Relaxed structures from a DFT study of gaseous [AlMe2(OiPr)]2; name: isopropoxodimethylaluminium dimer

They can include metastable forms and fragments. An ion may have rearranged or come apart. Learned potentials proposed many of the starting structures.

The neutral form of (AlMe2(OiPr))2 (2 Al, 10 C, 26 H and 2 O atoms, singlet), relaxed in ωB97X-D3(BJ):
40
pbc="F F F"
Al -1.347 -0.575 0.369
C -2.913 -0.13 -0.72
H -3.241 -1.001 -1.316
H -3.786 0.182 -0.121
H -2.698 0.681 -1.437
C -1.499 -1.767 1.913
H -1.795 -2.79 1.618
H -2.264 -1.416 2.627
H -0.548 -1.849 2.468
C 0.456 3.033 1.55
C -0.747 2.215 1.1
C -1.79 2.059 2.198
O -0.3 0.916 0.696
H 0.952 2.544 2.403
H 1.19 3.137 0.735
H 0.145 4.044 1.853
H -1.21 2.701 0.223
H -1.353 1.544 3.068
H -2.653 1.474 1.842
H -2.163 3.043 2.52
Al 1.073 0.54 -0.491
C 2.789 0.213 0.392
H 3.277 1.155 0.697
H 3.505 -0.309 -0.268
H 2.673 -0.403 1.3
C 0.946 1.716 -2.054
H 1.243 2.755 -1.831
H 1.6 1.376 -2.876
H -0.083 1.75 -2.453
C 1.151 -1.963 -2.64
C 0.409 -2.249 -1.342
C 1.201 -3.134 -0.389
O 0.091 -1.009 -0.704
H 2.116 -1.471 -2.43
H 0.558 -1.303 -3.29
H 1.36 -2.898 -3.182
H -0.552 -2.74 -1.581
H 2.162 -2.659 -0.136
H 0.64 -3.297 0.543
H 1.405 -4.113 -0.85

The cation of (AlMe2(OiPr))2 (2 Al, 10 C, 26 H and 2 O atoms, charge +1, doublet), relaxed in ωB97X-D3(BJ):
40
pbc="F F F"
Al -1.451 -0.62 0.263
C -2.727 -0.143 -1.121
H -3.316 -1.013 -1.456
H -3.455 0.602 -0.755
H -2.254 0.29 -2.02
C -1.782 -1.647 1.876
H -2.256 -2.619 1.663
H -2.47 -1.114 2.555
H -0.86 -1.852 2.446
C -0.312 3.325 0.942
C -0.787 2.021 1.557
C -0.224 1.754 2.942
O -0.414 0.923 0.676
H 0.791 3.351 0.885
H -0.732 3.464 -0.066
H -0.628 4.177 1.562
H -1.889 2.011 1.59
H 0.879 1.754 2.921
H -0.571 0.783 3.326
H -0.549 2.537 3.643
Al 1.096 0.395 -0.052
C 2.914 0.695 0.522
H 3.076 1.751 0.786
H 3.654 0.411 -0.241
H 3.095 0.083 1.423
C 1.148 1.555 -2.017
H 1.405 2.557 -1.659
H 1.915 1.002 -2.569
H 0.094 1.333 -2.227
C -0.578 -3.054 -1.613
C 0.644 -2.38 -1.016
C 1.77 -2.176 -2.015
O 0.242 -1.083 -0.487
H -0.984 -2.464 -2.448
H -1.367 -3.193 -0.856
H -0.31 -4.052 -1.99
H 1.007 -2.963 -0.155
H 1.42 -1.595 -2.883
H 2.63 -1.663 -1.552
H 2.132 -3.147 -2.382
